Relaxed structures from a DFT study of Mn on Ga's site at the threading edge (a-type) dislocation in GaN (P63mc)

They can include metastable forms and reference structures, such as a clean host or a free molecule. Learned potentials proposed many of the starting structures, and made any amorphous part.

The defect in the dipole's cell (Ga339MnN340, charge +1, net moment 3 μB), relaxed in r2SCAN:
680
Lattice="27.1054 0 -0.0001 1.511 27.6512 -0.0001 0 0 10.3674" pbc="T T T"
Ga 17.973 9.805 0.004
Ga 21.074 9.769 0.005
Ga 24.167 9.848 0.005
Ga 14.91 9.945 0.001
Ga 27.196 10.045 0.001
Ga 11.895 10.133 -0.001
Ga 19.519 12.538 0.009
Ga 22.581 12.559 0.011
Ga 16.496 12.692 0.005
Ga 25.589 12.765 0.005
Ga 13.501 12.899 0.001
Ga 1.445 13.058 -0.001
Ga 21.04 15.25 0.014
Ga 18.053 15.418 0.009
Ga 24.016 15.466 0.011
Ga 15.08 15.667 0.004
Ga 26.981 15.768 0.004
Ga 12.082 15.866 0.002
Ga 2.896 15.975 0.001
Ga 9.048 16.017 0
Ga 5.97 16.058 -0.001
Ga 19.648 18.094 0.001
Ga 22.413 18.142 0.016
Ga 16.737 18.42 0.01
Ga 25.33 18.481 0.006
Ga 13.705 18.609 0.004
Ga 1.27 18.686 0.002
Ga 10.627 18.749 0.002
Ga 4.378 18.797 0
Ga 7.509 18.817 0
Ga 18.87 21.117 0.003
Ga 15.584 21.292 0
Ga 12.345 21.45 -0.001
Ga 17.527 23.9 0.002
Ga 14.145 24.079 -0.001
Ga 15.94 26.664 0
N 5.211 7.797 1.949
N 6.78 7.809 1.949
N 17.978 9.816 1.949
N 21.078 9.778 1.949
N 24.171 9.859 1.948
N 14.907 9.959 1.948
N 11.879 10.15 1.944
N 27.209 10.059 1.944
N 3.034 10.379 1.923
N 8.943 10.422 1.922
N 5.987 10.653 1.898
N 19.528 12.559 1.945
N 22.574 12.58 1.945
N 16.507 12.711 1.946
N 25.576 12.786 1.945
N 13.512 12.922 1.945
N 1.433 13.071 1.938
N 10.535 13.141 1.937
N 4.436 13.297 1.928
N 7.527 13.318 1.928
N 21.042 15.286 1.936
N 18.059 15.438 1.942
N 24.005 15.492 1.945
N 15.092 15.692 1.948
N 26.967 15.787 1.945
N 12.093 15.886 1.944
N 2.882 15.994 1.939
N 9.06 16.036 1.939
N 5.969 16.072 1.938
N 19.609 18.108 1.924
N 16.716 18.446 1.948
N 25.351 18.493 1.944
N 13.699 18.626 1.946
N 1.276 18.697 1.943
N 4.38 18.803 1.944
N 7.512 18.823 1.944
N 10.63 18.76 1.945
N 23.381 21.156 1.879
N 26.557 21.341 1.944
N 2.669 21.483 1.95
N 19.521 1.532 1.962
N 16.192 1.588 1.963
N 22.857 1.574 1.962
N 12.82 1.744 1.962
N 26.248 1.722 1.961
N 2.559 1.907 1.964
N 9.423 1.924 1.965
N 5.995 2.085 1.971
N 17.881 4.279 1.958
N 21.165 4.264 1.958
N 24.473 4.334 1.959
N 14.586 4.372 1.959
N 0.73 4.493 1.961
N 11.243 4.535 1.962
N 4.167 4.707 1.97
N 7.818 4.726 1.97
N 19.524 7.009 1.954
N 22.734 7.03 1.954
N 16.322 7.075 1.954
N 25.956 7.145 1.954
N 13.12 7.215 1.954
N 2.092 7.362 1.951
N 9.892 7.415 1.951
N 22.444 18.189 1.962
N 18.729 21.124 1.951
N 15.54 21.296 1.953
N 12.335 21.446 1.953
N 9.121 21.537 1.952
N 5.898 21.551 1.951
N 21.031 23.648 1.977
N 17.53 23.87 1.969
N 24.537 23.883 1.966
N 14.147 24.058 1.961
N 27.947 24.077 1.958
N 4.196 24.221 1.958
N 10.814 24.208 1.959
N 7.508 24.267 1.958
N 19.351 26.463 1.968
N 22.713 26.462 1.967
N 15.946 26.632 1.964
N 26.134 26.628 1.962
N 2.439 26.81 1.961
N 12.558 26.812 1.962
N 5.83 26.965 1.964
N 9.182 26.966 1.964
Ga 17.848 0.68 2.589
Ga 21.193 0.678 2.588
Ga 14.472 0.827 2.59
Ga 24.584 0.822 2.589
Ga 0.888 0.999 2.59
Ga 11.085 1.003 2.591
Ga 4.309 1.17 2.588
Ga 7.681 1.172 2.588
Ga 16.215 3.44 2.59
Ga 19.52 3.383 2.59
Ga 22.832 3.424 2.589
Ga 12.88 3.588 2.59
Ga 26.186 3.563 2.59
Ga 2.484 3.75 2.594
Ga 9.498 3.769 2.594
Ga 5.995 3.966 2.595
Ga 17.907 6.123 2.592
Ga 21.135 6.106 2.592
Ga 14.684 6.218 2.59
Ga 24.375 6.175 2.591
Ga 0.53 6.331 2.589
Ga 11.448 6.378 2.589
Ga 3.82 6.532 2.59
Ga 8.174 6.554 2.591
Ga 19.519 8.846 2.597
Ga 16.4 8.916 2.596
Ga 22.651 8.865 2.597
Ga 25.759 8.979 2.597
Ga 13.323 9.059 2.594
Ga 1.701 9.188 2.595
Ga 10.291 9.248 2.594
Ga 4.611 9.554 2.587
Ga 7.378 9.572 2.586
Ga 17.977 11.644 2.599
Ga 21.058 11.601 2.601
Ga 24.134 11.685 2.6
Ga 14.945 11.801 2.595
Ga 27.151 11.899 2.594
Ga 11.947 12 2.591
Ga 3.008 12.198 2.591
Ga 8.974 12.243 2.589
Ga 5.988 12.408 2.589
Ga 19.509 14.366 2.604
Ga 22.578 14.384 2.608
Ga 16.501 14.541 2.596
Ga 25.579 14.612 2.597
Ga 13.527 14.769 2.592
Ga 1.438 14.899 2.593
Ga 10.531 14.972 2.591
Ga 4.447 15.1 2.592
Ga 7.508 15.122 2.591
Ga 21.033 17.054 2.613
Ga 18.063 17.248 2.597
Ga 24.011 17.293 2.606
Ga 15.139 17.536 2.595
Ga 26.938 17.617 2.595
Ga 12.122 17.722 2.592
Ga 2.861 17.815 2.592
Ga 5.953 17.893 2.59
Ga 9.056 17.859 2.591
Ga 19.993 19.862 2.552
Ga 17.033 20.263 2.588
Ga 25.076 20.311 2.571
Ga 13.881 20.455 2.586
Ga 28.217 20.519 2.584
Ga 4.306 20.63 2.587
Ga 10.701 20.59 2.587
Ga 7.507 20.652 2.588
Ga 19.178 22.927 2.598
Ga 22.873 22.949 2.581
Ga 15.77 23.122 2.589
Ga 26.312 23.16 2.583
Ga 2.561 23.312 2.585
Ga 12.438 23.279 2.587
Ga 5.865 23.384 2.587
Ga 9.147 23.372 2.587
Ga 21.03 25.561 2.587
Ga 17.602 25.718 2.588
Ga 24.466 25.73 2.586
Ga 14.208 25.896 2.59
Ga 27.884 25.912 2.588
Ga 4.168 26.062 2.588
Ga 7.507 26.111 2.588
Ga 10.838 26.052 2.589
Mn 22.384 19.874 2.764
N 17.912 6.127 4.545
N 21.128 6.113 4.545
N 14.709 6.217 4.543
N 24.349 6.181 4.543
N 0.448 6.323 4.539
N 11.534 6.365 4.539
N 3.562 6.49 4.519
N 8.438 6.511 4.519
N 19.516 8.842 4.541
N 16.402 8.906 4.539
N 22.644 8.862 4.54
N 13.341 9.043 4.536
N 25.742 8.969 4.537
N 1.662 9.168 4.53
N 10.333 9.225 4.531
N 4.539 9.54 4.499
N 7.454 9.557 4.499
N 17.967 11.629 4.537
N 21.057 11.593 4.54
N 24.141 11.673 4.538
N 14.938 11.783 4.537
N 27.157 11.883 4.534
N 11.943 11.98 4.535
N 3.003 12.194 4.522
N 8.979 12.237 4.522
N 5.989 12.373 4.509
N 19.498 14.343 4.534
N 22.588 14.368 4.538
N 16.492 14.525 4.535
N 25.588 14.599 4.535
N 13.519 14.75 4.537
N 1.442 14.891 4.532
N 10.524 14.961 4.532
N 4.452 15.085 4.526
N 7.501 15.106 4.526
N 21.027 17 4.522
N 18.076 17.237 4.524
N 23.982 17.287 4.532
N 15.151 17.521 4.54
N 26.914 17.613 4.538
N 12.124 17.711 4.539
N 2.852 17.808 4.535
N 5.948 17.887 4.535
N 9.051 17.85 4.536
N 20.206 19.833 4.537
N 17.14 20.252 4.545
N 24.926 20.304 4.536
N 13.913 20.453 4.547
N 28.172 20.521 4.542
N 4.291 20.635 4.543
N 10.708 20.591 4.544
N 7.504 20.656 4.543
N 2.552 23.329 4.549
N 5.862 23.4 4.548
N 9.147 23.386 4.549
N 17.846 0.698 4.556
N 21.195 0.698 4.556
N 14.472 0.85 4.554
N 24.583 0.85 4.552
N 0.886 1.028 4.554
N 11.086 1.027 4.555
N 4.312 1.203 4.559
N 7.676 1.203 4.559
N 19.519 3.397 4.551
N 22.829 3.442 4.55
N 16.217 3.455 4.551
N 12.889 3.602 4.551
N 26.177 3.583 4.55
N 2.47 3.765 4.558
N 9.513 3.779 4.558
N 5.995 4.026 4.571
N 21.756 19.822 4.568
N 19.212 22.933 4.568
N 22.851 22.947 4.557
N 15.788 23.129 4.558
N 26.293 23.17 4.551
N 12.443 23.293 4.552
N 21.031 25.577 4.563
N 17.606 25.739 4.556
N 24.463 25.754 4.553
N 14.21 25.918 4.554
N 27.88 25.938 4.552
N 4.169 26.089 4.553
N 7.506 26.132 4.553
N 10.835 26.076 4.554
Ga 4.885 7.715 5.083
Ga 7.111 7.731 5.084
Ga 16.187 1.616 5.181
Ga 19.52 1.557 5.18
Ga 22.86 1.605 5.18
Ga 12.819 1.77 5.181
Ga 26.248 1.754 5.18
Ga 2.556 1.935 5.18
Ga 9.426 1.947 5.181
Ga 5.996 2.121 5.178
Ga 17.881 4.294 5.18
Ga 21.163 4.281 5.18
Ga 14.59 4.387 5.178
Ga 24.467 4.353 5.178
Ga 0.712 4.508 5.176
Ga 11.262 4.546 5.175
Ga 4.122 4.735 5.182
Ga 7.867 4.753 5.182
Ga 19.522 7.012 5.183
Ga 22.721 7.033 5.182
Ga 16.332 7.075 5.181
Ga 25.912 7.144 5.179
Ga 13.165 7.211 5.177
Ga 1.947 7.351 5.178
Ga 10.042 7.402 5.177
Ga 17.972 9.803 5.188
Ga 21.074 9.768 5.189
Ga 24.167 9.847 5.189
Ga 14.909 9.944 5.185
Ga 27.196 10.044 5.185
Ga 11.895 10.133 5.183
Ga 3.014 10.376 5.178
Ga 8.969 10.418 5.177
Ga 5.99 10.575 5.165
Ga 19.517 12.533 5.195
Ga 22.581 12.556 5.196
Ga 16.493 12.69 5.188
Ga 25.59 12.762 5.189
Ga 13.5 12.898 5.184
Ga 1.446 13.057 5.183
Ga 10.527 13.127 5.182
Ga 4.453 13.267 5.181
Ga 7.515 13.288 5.18
Ga 21.034 15.234 5.208
Ga 18.046 15.411 5.195
Ga 24.022 15.455 5.201
Ga 15.078 15.665 5.188
Ga 26.982 15.767 5.189
Ga 12.081 15.866 5.185
Ga 2.896 15.975 5.185
Ga 9.048 16.017 5.184
Ga 5.97 16.057 5.183
Ga 19.625 18.063 5.212
Ga 22.41 18.059 5.239
Ga 16.728 18.418 5.195
Ga 25.327 18.474 5.198
Ga 13.702 18.609 5.188
Ga 1.27 18.684 5.187
Ga 10.626 18.749 5.185
Ga 4.377 18.797 5.184
Ga 7.508 18.817 5.184
Ga 18.819 21.122 5.193
Ga 23.248 21.158 5.205
Ga 15.574 21.29 5.183
Ga 26.508 21.34 5.181
Ga 12.342 21.449 5.182
Ga 2.655 21.49 5.181
Ga 9.12 21.543 5.182
Ga 5.893 21.558 5.181
Ga 21.023 23.707 5.194
Ga 17.523 23.903 5.191
Ga 24.549 23.924 5.184
Ga 14.144 24.08 5.184
Ga 27.951 24.104 5.181
Ga 4.198 24.244 5.18
Ga 10.809 24.228 5.182
Ga 7.507 24.285 5.181
Ga 19.343 26.499 5.181
Ga 22.718 26.5 5.181
Ga 15.94 26.664 5.183
Ga 26.14 26.668 5.182
Ga 2.444 26.843 5.181
Ga 12.554 26.84 5.182
Ga 5.836 26.993 5.18
Ga 9.176 26.992 5.18
N 19.521 1.532 7.145
N 16.192 1.589 7.147
N 22.857 1.575 7.146
N 12.819 1.746 7.146
N 26.249 1.724 7.145
N 2.559 1.908 7.148
N 9.423 1.924 7.149
N 17.881 4.279 7.142
N 21.165 4.264 7.142
N 24.473 4.335 7.142
N 14.586 4.372 7.143
N 0.73 4.494 7.145
N 11.242 4.536 7.146
N 19.524 7.009 7.138
N 22.734 7.03 7.138
N 16.322 7.075 7.138
N 25.956 7.144 7.138
N 13.12 7.215 7.138
N 2.093 7.361 7.134
N 9.892 7.415 7.135
N 5.212 7.797 7.132
N 6.78 7.808 7.133
N 17.977 9.816 7.132
N 21.078 9.778 7.133
N 24.171 9.858 7.132
N 14.906 9.957 7.132
N 11.878 10.149 7.128
N 27.21 10.056 7.127
N 3.034 10.378 7.106
N 8.943 10.421 7.106
N 5.988 10.652 7.082
N 19.526 12.559 7.129
N 22.573 12.581 7.13
N 16.504 12.707 7.129
N 25.58 12.778 7.128
N 13.511 12.92 7.129
N 1.434 13.07 7.122
N 10.534 13.14 7.121
N 4.437 13.296 7.112
N 7.527 13.318 7.112
N 21.037 15.29 7.126
N 18.049 15.429 7.126
N 24.02 15.475 7.132
N 15.087 15.689 7.131
N 26.971 15.785 7.129
N 12.09 15.884 7.127
N 2.884 15.993 7.123
N 9.059 16.035 7.123
N 5.969 16.072 7.122
N 19.577 18.103 7.117
N 22.484 18.119 7.129
N 16.699 18.444 7.133
N 25.357 18.496 7.132
N 13.689 18.625 7.131
N 1.281 18.697 7.127
N 4.381 18.803 7.127
N 7.511 18.823 7.128
N 10.626 18.76 7.129
N 18.592 21.154 7.119
N 23.457 21.171 7.117
N 15.499 21.3 7.136
N 26.573 21.341 7.13
N 12.321 21.448 7.136
N 2.675 21.484 7.133
N 9.117 21.538 7.135
N 5.898 21.551 7.134
N 24.551 23.899 7.146
N 14.14 24.062 7.145
N 27.952 24.08 7.141
N 4.197 24.222 7.141
N 10.811 24.21 7.143
N 7.508 24.268 7.142
N 15.943 26.637 7.148
N 26.138 26.634 7.146
N 2.441 26.812 7.144
N 12.556 26.814 7.146
N 5.831 26.966 7.147
N 9.181 26.967 7.148
N 5.995 2.086 7.155
N 4.168 4.707 7.153
N 7.818 4.726 7.154
N 21.029 23.642 7.164
N 17.517 23.886 7.154
N 19.35 26.463 7.152
N 22.713 26.462 7.151
Ga 19.906 19.931 7.686
Ga 22.135 19.948 7.678
Ga 17.849 0.68 7.772
Ga 21.192 0.678 7.772
Ga 14.471 0.83 7.774
Ga 24.585 0.825 7.773
Ga 0.889 1 7.774
Ga 11.084 1.005 7.775
Ga 4.309 1.171 7.772
Ga 7.681 1.173 7.772
Ga 16.215 3.441 7.773
Ga 19.52 3.383 7.774
Ga 22.831 3.424 7.773
Ga 12.88 3.589 7.774
Ga 26.187 3.565 7.774
Ga 2.484 3.75 7.777
Ga 9.498 3.769 7.777
Ga 5.995 3.966 7.778
Ga 17.907 6.123 7.775
Ga 21.135 6.107 7.776
Ga 14.684 6.218 7.774
Ga 24.375 6.176 7.775
Ga 0.531 6.331 7.773
Ga 11.448 6.378 7.772
Ga 3.82 6.531 7.773
Ga 8.174 6.554 7.774
Ga 19.519 8.846 7.78
Ga 16.399 8.915 7.78
Ga 22.651 8.865 7.781
Ga 25.759 8.979 7.78
Ga 13.322 9.058 7.778
Ga 1.702 9.186 7.779
Ga 10.291 9.248 7.778
Ga 4.611 9.554 7.771
Ga 7.378 9.571 7.77
Ga 17.977 11.644 7.783
Ga 21.057 11.602 7.785
Ga 24.134 11.685 7.784
Ga 14.943 11.798 7.779
Ga 27.154 11.895 7.778
Ga 11.945 11.999 7.775
Ga 3.009 12.198 7.774
Ga 8.973 12.242 7.773
Ga 5.989 12.408 7.773
Ga 19.508 14.368 7.788
Ga 22.577 14.389 7.79
Ga 16.495 14.535 7.781
Ga 25.586 14.603 7.783
Ga 13.523 14.767 7.776
Ga 1.44 14.898 7.776
Ga 10.53 14.971 7.774
Ga 4.448 15.099 7.776
Ga 7.508 15.121 7.775
Ga 21.034 17.077 7.792
Ga 18.05 17.241 7.784
Ga 24.019 17.284 7.797
Ga 15.129 17.533 7.779
Ga 26.941 17.618 7.777
Ga 12.116 17.72 7.776
Ga 2.863 17.814 7.776
Ga 5.953 17.892 7.774
Ga 9.054 17.858 7.775
Ga 16.983 20.266 7.782
Ga 25.085 20.311 7.776
Ga 13.861 20.456 7.772
Ga 28.223 20.52 7.77
Ga 4.308 20.63 7.771
Ga 10.694 20.59 7.772
Ga 7.506 20.652 7.771
Ga 19.158 22.921 7.777
Ga 22.898 22.948 7.768
Ga 15.762 23.123 7.769
Ga 26.316 23.161 7.766
Ga 2.563 23.313 7.769
Ga 12.434 23.281 7.771
Ga 5.865 23.385 7.771
Ga 9.146 23.372 7.771
Ga 21.029 25.557 7.77
Ga 17.598 25.725 7.774
Ga 24.471 25.736 7.772
Ga 14.206 25.899 7.774
Ga 27.885 25.914 7.772
Ga 4.168 26.063 7.771
Ga 7.507 26.111 7.771
Ga 10.837 26.053 7.772
N 17.846 0.7 9.74
N 21.195 0.7 9.739
N 14.472 0.85 9.738
N 24.583 0.85 9.737
N 0.886 1.028 9.738
N 11.086 1.027 9.739
N 4.312 1.203 9.743
N 7.676 1.203 9.743
N 19.519 3.398 9.734
N 22.829 3.442 9.734
N 16.217 3.455 9.734
N 12.889 3.603 9.735
N 26.177 3.583 9.734
N 2.47 3.765 9.742
N 9.513 3.78 9.742
N 17.912 6.128 9.729
N 21.128 6.114 9.729
N 14.709 6.218 9.727
N 24.35 6.181 9.727
N 0.448 6.323 9.723
N 11.534 6.365 9.723
N 3.562 6.49 9.703
N 8.438 6.511 9.703
N 19.516 8.843 9.725
N 16.403 8.907 9.723
N 22.644 8.862 9.724
N 13.341 9.043 9.72
N 25.742 8.969 9.72
N 1.662 9.168 9.715
N 10.334 9.225 9.715
N 4.539 9.54 9.683
N 7.454 9.557 9.683
N 17.969 11.632 9.722
N 21.057 11.594 9.723
N 24.141 11.674 9.721
N 14.939 11.785 9.721
N 27.156 11.884 9.719
N 11.944 11.981 9.719
N 3.003 12.194 9.706
N 8.98 12.237 9.706
N 5.989 12.373 9.693
N 19.503 14.35 9.719
N 22.589 14.369 9.72
N 16.496 14.529 9.72
N 25.586 14.602 9.722
N 13.521 14.75 9.721
N 1.442 14.891 9.716
N 10.525 14.961 9.716
N 4.452 15.085 9.71
N 7.501 15.106 9.71
N 21.05 17.017 9.711
N 18.09 17.245 9.714
N 23.979 17.297 9.73
N 15.157 17.522 9.725
N 26.916 17.613 9.72
N 12.126 17.712 9.723
N 2.853 17.808 9.719
N 5.949 17.887 9.719
N 9.052 17.851 9.72
N 20.25 19.856 9.735
N 21.811 19.871 9.717
N 17.153 20.257 9.742
N 24.923 20.306 9.729
N 13.917 20.454 9.734
N 28.17 20.522 9.729
N 4.291 20.635 9.727
N 10.71 20.591 9.729
N 7.504 20.656 9.727
N 19.213 22.939 9.749
N 22.849 22.966 9.734
N 15.789 23.13 9.74
N 26.29 23.172 9.735
N 2.551 23.33 9.733
N 12.444 23.293 9.736
N 5.862 23.4 9.732
N 9.147 23.386 9.733
N 21.03 25.584 9.746
N 17.606 25.74 9.743
N 24.464 25.754 9.74
N 14.21 25.918 9.739
N 27.88 25.938 9.736
N 4.169 26.089 9.737
N 7.506 26.132 9.737
N 10.835 26.076 9.738
N 5.995 4.026 9.754
Ga 4.885 7.715 10.267
Ga 7.111 7.731 10.268
Ga 5.99 10.576 10.348
Ga 23.187 21.143 10.334
Ga 16.187 1.616 10.364
Ga 19.52 1.557 10.364
Ga 22.861 1.605 10.364
Ga 12.819 1.77 10.365
Ga 26.248 1.754 10.364
Ga 2.556 1.934 10.364
Ga 9.426 1.947 10.364
Ga 5.996 2.121 10.361
Ga 17.881 4.294 10.364
Ga 21.163 4.281 10.364
Ga 14.59 4.387 10.362
Ga 24.467 4.353 10.362
Ga 0.712 4.508 10.359
Ga 11.262 4.546 10.359
Ga 4.122 4.735 10.365
Ga 7.867 4.753 10.366
Ga 19.522 7.012 10.366
Ga 22.721 7.034 10.366
Ga 16.333 7.076 10.364
Ga 25.912 7.145 10.363
Ga 13.166 7.211 10.361
Ga 1.946 7.352 10.362
Ga 10.042 7.402 10.361
Ga 3.014 10.376 10.361
Ga 8.969 10.418 10.36
Ga 10.527 13.127 10.366
Ga 4.453 13.267 10.364
Ga 7.515 13.288 10.364
Ga 26.495 21.339 10.357
Ga 2.653 21.491 10.364
Ga 9.121 21.543 10.366
Ga 5.893 21.559 10.365
Ga 21.027 23.713 10.363
Ga 24.54 23.916 10.365
Ga 27.948 24.103 10.364
Ga 4.198 24.244 10.364
Ga 10.81 24.228 10.365
Ga 7.508 24.285 10.364
Ga 19.343 26.5 10.364
Ga 22.719 26.501 10.363
Ga 26.139 26.667 10.365
Ga 2.443 26.843 10.365
Ga 12.554 26.839 10.366
Ga 5.835 26.993 10.364
Ga 9.176 26.992 10.364
